Relaxed structures: Fm-3m MgO(100) on I-42d CdGeAs2(100)

8 cells of MgO(100) on 1 of CdGeAs2(100), with [011] along [010]; the film is strained by +0.7% and −4.8% in the plane and +1.3% along its normal. The learned potential PET-MAD placed the film on the substrate, for up to three pairs of terminations. DFT then relaxed up to 6 Å on each side of the interface, with the rest of the substrate held and the rest of the film rigid, and the same atoms of each slab alone.

The interface (32 As, 16 Cd, 16 Ge, 72 Mg and 72 O atoms), relaxed in r2SCAN+rVV10:
208
Lattice="5.96 0 0 0 11.2657 0 0 0 56" pbc="T T F"
Ge 2.378 1.925 6.691
Cd 3.03 8.522 8.038
As 4.957 6.931 8.26
As 2.223 3.547 8.417
As 3.95 1.732 8.574
As 1.205 10.197 8.583
Cd 0.104 2.871 9.922
Cd 3.168 5.803 9.876
Ge 5.889 8.477 9.895
Ge 2.9 0.016 10.024
As 4.443 9.884 11.295
As 1.324 7.047 11.382
As 1.615 1.415 11.516
As 4.479 4.24 11.574
Cd 0 0 12.924
Ge 2.98 2.816 12.924
Ge 0 5.633 12.924
Cd 2.98 8.449 12.924
As 1.49 4.225 14.243
As 4.299 1.408 14.414
As 4.641 7.041 14.414
As 1.49 9.857 14.585
Ge 2.98 0 15.904
Cd 0 2.816 15.904
Cd 2.98 5.633 15.904
Ge 0 8.449 15.904
As 4.47 9.857 17.223
As 1.661 1.408 17.394
As 1.319 7.041 17.394
As 4.47 4.225 17.565
Cd 0 0 18.884
Ge 2.98 2.816 18.884
Ge 0 5.633 18.884
Cd 2.98 8.449 18.884
As 1.49 4.225 20.203
As 4.299 1.408 20.374
As 4.641 7.041 20.374
As 1.49 9.857 20.545
Ge 2.98 0 21.864
Cd 0 2.816 21.864
Cd 2.98 5.633 21.864
Ge 0 8.449 21.864
As 4.47 9.857 23.183
As 1.661 1.408 23.354
As 1.319 7.041 23.354
As 4.47 4.225 23.525
Cd 0 0 24.844
Ge 2.98 2.816 24.844
Ge 0 5.633 24.844
Cd 2.98 8.449 24.844
As 1.485 4.227 26.181
As 4.303 1.386 26.333
As 4.655 7.046 26.316
As 1.485 9.872 26.452
Ge 2.93 0 27.824
Cd 0.058 2.738 27.845
Cd 3.016 5.647 27.818
Ge 0.001 8.483 27.768
As 4.222 9.589 29.151
As 1.961 1.601 29.369
As 1.482 7.301 29.373
As 4.323 4.047 29.529
Cd 0.048 0.017 29.81
Ge 5.872 5.66 30.023
O 0.063 5.642 31.943
Mg 1.562 1.41 32.345
Mg 4.458 4.168 32.321
Mg 1.576 7.1 32.337
O 0.036 11.264 32.339
Mg 1.58 4.179 32.437
O 3.016 5.643 32.44
Mg 4.463 7.088 32.446
Mg 4.493 9.852 32.389
Mg 4.492 1.419 32.466
O 0.052 2.829 32.451
O 3.017 2.802 32.512
O 0.032 8.438 32.459
O 3.024 8.464 32.481
Mg 1.551 9.854 32.458
O 3.03 11.258 32.467
Mg 0.047 2.814 34.533
O 4.536 4.249 34.538
O 1.512 4.25 34.545
Mg 3.022 5.632 34.531
O 1.511 7.021 34.54
O 4.533 7.019 34.543
Mg 0.043 8.453 34.542
Mg 0.045 0.003 34.566
Mg 3.023 0.002 34.552
O 1.526 1.403 34.575
O 4.524 1.406 34.575
Mg 3.023 2.812 34.559
Mg 3.021 8.454 34.557
O 1.525 9.859 34.571
O 4.521 9.859 34.574
Mg 0.043 5.632 34.68
O 0.045 -0.001 36.699
O 3.025 0 36.695
Mg 1.532 1.406 36.681
Mg 4.518 1.406 36.686
O 0.045 2.824 36.69
O 3.025 2.822 36.681
Mg 1.539 4.219 36.698
Mg 4.511 4.218 36.692
O 0.045 5.634 36.711
O 3.025 5.633 36.683
Mg 1.539 7.047 36.694
Mg 4.51 7.047 36.698
O 0.045 8.442 36.69
O 3.024 8.444 36.681
Mg 1.533 9.861 36.687
Mg 4.517 9.861 36.682
Mg 0.046 0 38.816
Mg 3.026 0 38.816
O 1.536 1.408 38.816
O 4.516 1.408 38.816
Mg 0.046 2.816 38.816
Mg 3.026 2.816 38.816
O 1.536 4.225 38.816
O 4.516 4.225 38.816
Mg 0.046 5.633 38.816
Mg 3.026 5.633 38.816
O 1.536 7.041 38.816
O 4.516 7.041 38.816
Mg 0.046 8.449 38.816
Mg 3.026 8.449 38.816
O 1.536 9.857 38.816
O 4.516 9.857 38.816
O 0.046 0 40.935
O 3.026 0 40.935
Mg 1.536 1.408 40.935
Mg 4.516 1.408 40.935
O 0.046 2.816 40.935
O 3.026 2.816 40.935
Mg 1.536 4.225 40.935
Mg 4.516 4.225 40.935
O 0.046 5.633 40.935
O 3.026 5.633 40.935
Mg 1.536 7.041 40.935
Mg 4.516 7.041 40.935
O 0.046 8.449 40.935
O 3.026 8.449 40.935
Mg 1.536 9.857 40.935
Mg 4.516 9.857 40.935
Mg 0.046 0 43.054
Mg 3.026 0 43.054
O 1.536 1.408 43.054
O 4.516 1.408 43.054
Mg 0.046 2.816 43.054
Mg 3.026 2.816 43.054
O 1.536 4.225 43.054
O 4.516 4.225 43.054
Mg 0.046 5.633 43.054
Mg 3.026 5.633 43.054
O 1.536 7.041 43.054
O 4.516 7.041 43.054
Mg 0.046 8.449 43.054
Mg 3.026 8.449 43.054
O 1.536 9.857 43.054
O 4.516 9.857 43.054
O 0.045 0 45.157
O 3.025 0 45.157
Mg 1.534 1.408 45.176
Mg 4.514 1.408 45.176
O 0.045 2.816 45.157
O 3.025 2.816 45.157
Mg 1.534 4.224 45.176
Mg 4.514 4.224 45.176
O 0.045 5.633 45.157
O 3.025 5.633 45.157
Mg 1.534 7.041 45.176
Mg 4.514 7.041 45.176
O 0.045 8.449 45.157
O 3.025 8.449 45.157
Mg 1.534 9.857 45.176
Mg 4.514 9.857 45.176
Mg 0.043 0 47.291
Mg 3.023 0 47.291
O 1.534 1.408 47.273
O 4.514 1.408 47.273
Mg 0.043 2.816 47.291
Mg 3.023 2.816 47.291
O 1.534 4.224 47.273
O 4.514 4.224 47.273
Mg 0.043 5.633 47.291
Mg 3.023 5.633 47.291
O 1.534 7.041 47.273
O 4.514 7.041 47.273
Mg 0.043 8.449 47.291
Mg 3.023 8.449 47.291
O 1.534 9.857 47.273
O 4.514 9.857 47.273
O 0.044 0 49.414
O 3.024 0 49.414
Mg 1.533 1.409 49.402
Mg 4.513 1.409 49.402
O 0.044 2.817 49.414
O 3.024 2.817 49.414
Mg 1.533 4.225 49.402
Mg 4.513 4.225 49.402
O 0.044 5.633 49.414
O 3.024 5.633 49.414
Mg 1.533 7.041 49.402
Mg 4.513 7.041 49.402
O 0.044 8.45 49.414
O 3.024 8.45 49.414
Mg 1.533 9.858 49.402
Mg 4.513 9.858 49.402

The strained slab of Fm-3m MgO(100) alone (72 Mg and 72 O atoms), relaxed in r2SCAN+rVV10:
144
Lattice="5.96 0 0 0 11.2657 0 0 0 30.24" pbc="T T F"
O 0.066 0.003 6.602
O 3.046 0.003 6.602
Mg 1.556 1.411 6.641
Mg 4.535 1.411 6.641
O 0.066 2.819 6.602
O 3.046 2.819 6.602
Mg 1.556 4.227 6.641
Mg 4.536 4.227 6.641
O 0.066 5.636 6.602
O 3.046 5.636 6.602
Mg 1.556 7.044 6.641
Mg 4.536 7.044 6.641
O 0.066 8.452 6.602
O 3.046 8.452 6.602
Mg 1.556 9.86 6.641
Mg 4.536 9.86 6.641
Mg 0.066 0.003 8.747
Mg 3.046 0.003 8.747
Mg 0.066 2.819 8.747
Mg 3.046 2.819 8.747
Mg 0.066 5.636 8.747
Mg 3.046 5.636 8.747
Mg 0.066 8.452 8.747
Mg 3.046 8.452 8.747
O 1.556 1.411 8.753
O 4.536 1.411 8.753
O 1.556 4.227 8.753
O 4.536 4.227 8.753
O 1.556 7.044 8.753
O 4.536 7.044 8.753
O 1.556 9.86 8.753
O 4.536 9.86 8.753
O 0.066 0.003 10.876
O 3.046 0.003 10.876
Mg 1.556 1.411 10.876
Mg 4.536 1.411 10.876
O 0.066 2.819 10.876
O 3.046 2.819 10.876
Mg 1.556 4.227 10.876
Mg 4.536 4.227 10.876
O 0.066 5.636 10.876
O 3.046 5.636 10.876
Mg 1.556 7.044 10.876
Mg 4.536 7.044 10.876
O 0.066 8.452 10.876
O 3.046 8.452 10.876
Mg 1.556 9.86 10.876
Mg 4.536 9.86 10.876
Mg 0.066 0.003 13.001
Mg 3.046 0.003 13.001
O 1.556 1.411 13.001
O 4.536 1.411 13.001
Mg 0.066 2.819 13.001
Mg 3.046 2.819 13.001
O 1.556 4.227 13.001
O 4.536 4.227 13.001
Mg 0.066 5.636 13.001
Mg 3.046 5.636 13.001
O 1.556 7.044 13.001
O 4.536 7.044 13.001
Mg 0.066 8.452 13.001
Mg 3.046 8.452 13.001
O 1.556 9.86 13.001
O 4.536 9.86 13.001
O 0.066 0.003 15.12
O 3.046 0.003 15.12
Mg 1.556 1.411 15.12
Mg 4.536 1.411 15.12
O 0.066 2.819 15.12
O 3.046 2.819 15.12
Mg 1.556 4.227 15.12
Mg 4.536 4.227 15.12
O 0.066 5.636 15.12
O 3.046 5.636 15.12
Mg 1.556 7.044 15.12
Mg 4.536 7.044 15.12
O 0.066 8.452 15.12
O 3.046 8.452 15.12
Mg 1.556 9.86 15.12
Mg 4.536 9.86 15.12
Mg 0.066 0.003 17.239
Mg 3.046 0.003 17.239
O 1.556 1.411 17.239
O 4.536 1.411 17.239
Mg 0.066 2.819 17.239
Mg 3.046 2.819 17.239
O 1.556 4.227 17.239
O 4.536 4.227 17.239
Mg 0.066 5.636 17.239
Mg 3.046 5.636 17.239
O 1.556 7.044 17.239
O 4.536 7.044 17.239
Mg 0.066 8.452 17.239
Mg 3.046 8.452 17.239
O 1.556 9.86 17.239
O 4.536 9.86 17.239
O 0.065 0.003 19.343
O 3.045 0.003 19.343
O 0.065 2.819 19.343
O 3.045 2.819 19.343
O 0.065 5.635 19.343
O 3.045 5.635 19.343
O 0.065 8.452 19.343
O 3.045 8.452 19.343
Mg 1.554 1.411 19.361
Mg 4.534 1.411 19.361
Mg 1.554 4.227 19.361
Mg 4.534 4.227 19.361
Mg 1.554 7.043 19.361
Mg 4.534 7.043 19.361
Mg 1.554 9.86 19.361
Mg 4.534 9.86 19.361
Mg 0.063 0.002 21.476
Mg 3.043 0.002 21.476
O 1.554 1.411 21.458
O 4.533 1.411 21.458
Mg 0.063 2.819 21.476
Mg 3.043 2.819 21.476
O 1.554 4.227 21.458
O 4.533 4.227 21.458
Mg 0.063 5.635 21.476
Mg 3.043 5.635 21.476
O 1.554 7.043 21.458
O 4.533 7.043 21.458
Mg 0.063 8.452 21.476
Mg 3.043 8.452 21.476
O 1.554 9.86 21.458
O 4.533 9.86 21.458
O 0.064 0.003 23.599
O 3.044 0.003 23.599
Mg 1.553 1.411 23.587
Mg 4.533 1.411 23.587
O 0.064 2.819 23.599
O 3.044 2.819 23.599
Mg 1.553 4.228 23.587
Mg 4.533 4.228 23.587
O 0.064 5.636 23.599
O 3.044 5.636 23.599
Mg 1.553 7.044 23.587
Mg 4.533 7.044 23.587
O 0.064 8.452 23.599
O 3.044 8.452 23.599
Mg 1.553 9.86 23.587
Mg 4.533 9.86 23.587

The interface (32 As, 16 Cd, 16 Ge, 72 Mg and 72 O atoms), relaxed in r2SCAN+rVV10:
208
Lattice="5.96 0 0 0 11.2657 0 0 0 57.6" pbc="T T F"
As 4.866 0.452 7.064
As 0.744 10.051 7.272
Ge 2.952 11.015 8.618
Ge 5.455 8.421 8.721
Cd 5.536 2.296 8.799
Cd 3.569 6.512 8.908
As 1.783 1.492 9.936
As 1.208 7.091 9.943
As 4.446 4.28 10.156
As 4.308 9.88 10.282
Cd 0.122 0.12 11.528
Ge 2.983 2.848 11.541
Ge 0.046 5.62 11.516
Cd 2.813 8.306 11.651
As 1.49 4.225 12.873
As 4.299 1.408 13.044
As 4.641 7.041 13.044
As 1.49 9.857 13.215
Ge 2.98 0 14.534
Cd 0 2.816 14.534
Cd 2.98 5.633 14.534
Ge 0 8.449 14.534
As 4.47 9.857 15.853
As 1.661 1.408 16.024
As 1.319 7.041 16.024
As 4.47 4.225 16.195
Cd 0 0 17.514
Ge 2.98 2.816 17.514
Ge 0 5.633 17.514
Cd 2.98 8.449 17.514
As 1.49 4.225 18.833
As 4.299 1.408 19.004
As 4.641 7.041 19.004
As 1.49 9.857 19.175
Ge 2.98 0 20.494
Cd 0 2.816 20.494
Cd 2.98 5.633 20.494
Ge 0 8.449 20.494
As 4.47 9.857 21.813
As 1.661 1.408 21.984
As 1.319 7.041 21.984
As 4.47 4.225 22.155
Cd 0 0 23.474
Ge 2.98 2.816 23.474
Ge 0 5.633 23.474
Cd 2.98 8.449 23.474
As 1.49 4.225 24.793
As 4.299 1.408 24.964
As 4.641 7.041 24.964
As 1.49 9.857 25.135
Cd 0.224 2.609 26.357
Cd 2.886 5.716 26.482
Ge 5.948 8.501 26.452
Ge 2.949 11.238 26.486
As 4.624 4.155 27.695
As 4.52 9.944 27.866
As 1.208 7.122 28.007
As 1.761 1.389 28.095
Cd 3.371 7.992 29.173
Cd 5.375 0.874 29.262
Ge 3.453 2.747 29.282
Ge 0.024 5.388 29.278
As 2.188 4.453 30.636
As 4.097 6.105 30.793
O 2.968 11.057 33.541
O 5.947 11.058 33.525
Mg 1.481 1.204 33.595
Mg 4.457 1.204 33.595
O 2.975 2.608 33.562
O 5.947 2.606 33.552
Mg 1.479 4.018 33.588
Mg 4.463 4.022 33.622
O 2.961 5.424 33.642
O 5.956 5.423 33.601
Mg 1.475 6.83 33.634
Mg 4.458 6.828 33.595
O 2.961 8.243 33.561
O 5.949 8.242 33.56
Mg 1.477 9.647 33.6
Mg 4.456 9.644 33.599
O 1.478 1.197 35.705
O 4.459 1.197 35.706
Mg 2.967 2.61 35.714
Mg 5.95 2.609 35.714
O 1.476 4.009 35.727
O 4.461 4.011 35.727
Mg 2.967 5.423 35.727
Mg 5.949 5.424 35.722
O 1.475 6.84 35.732
O 4.459 6.838 35.725
Mg 2.969 8.24 35.716
Mg 5.945 8.241 35.717
O 1.476 9.653 35.708
O 4.458 9.653 35.707
Mg 2.968 11.058 35.708
Mg 5.947 11.058 35.711
Mg 1.478 1.2 37.844
Mg 4.458 1.2 37.843
O 2.968 2.605 37.841
O 5.948 2.604 37.842
Mg 1.477 4.015 37.845
Mg 4.459 4.015 37.846
O 2.968 5.424 37.845
O 5.948 5.425 37.846
Mg 1.477 6.834 37.847
Mg 4.458 6.833 37.845
O 2.968 8.245 37.841
O 5.947 8.245 37.843
Mg 1.478 9.65 37.844
Mg 4.457 9.65 37.845
O 2.968 11.058 37.836
O 5.948 11.058 37.837
O 1.478 1.2 39.969
O 4.458 1.2 39.969
Mg 2.968 2.608 39.969
Mg 5.948 2.608 39.969
O 1.478 4.016 39.969
O 4.458 4.016 39.969
Mg 2.968 5.425 39.969
Mg 5.948 5.425 39.969
O 1.478 6.833 39.969
O 4.458 6.833 39.969
Mg 2.968 8.241 39.969
Mg 5.948 8.241 39.969
O 1.478 9.649 39.969
O 4.458 9.649 39.969
Mg 2.968 11.058 39.969
Mg 5.948 11.058 39.969
Mg 1.478 1.2 42.088
Mg 4.458 1.2 42.088
O 2.968 2.608 42.088
O 5.948 2.608 42.088
Mg 1.478 4.016 42.088
Mg 4.458 4.016 42.088
O 2.968 5.425 42.088
O 5.948 5.425 42.088
Mg 1.478 6.833 42.088
Mg 4.458 6.833 42.088
O 2.968 8.241 42.088
O 5.948 8.241 42.088
Mg 1.478 9.649 42.088
Mg 4.458 9.649 42.088
O 2.968 11.058 42.088
O 5.948 11.058 42.088
O 1.478 1.2 44.208
O 4.458 1.2 44.208
Mg 2.968 2.608 44.208
Mg 5.948 2.608 44.208
O 1.478 4.016 44.208
O 4.458 4.016 44.208
Mg 2.968 5.425 44.208
Mg 5.948 5.425 44.208
O 1.478 6.833 44.208
O 4.458 6.833 44.208
Mg 2.968 8.241 44.208
Mg 5.948 8.241 44.208
O 1.478 9.649 44.208
O 4.458 9.649 44.208
Mg 2.968 11.058 44.208
Mg 5.948 11.058 44.208
Mg 1.476 1.2 46.33
Mg 4.456 1.2 46.33
O 2.966 2.608 46.311
O 5.947 2.608 46.311
Mg 1.476 4.016 46.33
Mg 4.456 4.016 46.33
O 2.966 5.425 46.311
O 5.947 5.425 46.311
Mg 1.476 6.833 46.33
Mg 4.456 6.833 46.33
O 2.966 8.241 46.311
O 5.947 8.241 46.311
Mg 1.476 9.649 46.33
Mg 4.456 9.649 46.33
O 2.966 11.057 46.311
O 5.947 11.057 46.311
O 1.475 1.2 48.426
O 4.455 1.2 48.426
Mg 2.965 2.608 48.444
Mg 5.945 2.608 48.444
O 1.475 4.016 48.426
O 4.455 4.016 48.426
Mg 2.965 5.424 48.444
Mg 5.945 5.424 48.444
O 1.475 6.833 48.426
O 4.455 6.833 48.426
Mg 2.965 8.241 48.444
Mg 5.945 8.241 48.444
O 1.475 9.649 48.426
O 4.455 9.649 48.426
Mg 2.965 11.057 48.444
Mg 5.945 11.057 48.444
Mg 1.475 1.2 50.555
Mg 4.455 1.2 50.555
O 2.966 2.609 50.567
O 5.946 2.609 50.567
Mg 1.475 4.017 50.555
Mg 4.455 4.017 50.555
O 2.966 5.425 50.567
O 5.946 5.425 50.567
Mg 1.475 6.833 50.555
Mg 4.455 6.833 50.555
O 2.966 8.241 50.567
O 5.946 8.241 50.567
Mg 1.475 9.649 50.555
Mg 4.455 9.649 50.555
O 2.966 11.058 50.567
O 5.946 11.058 50.567
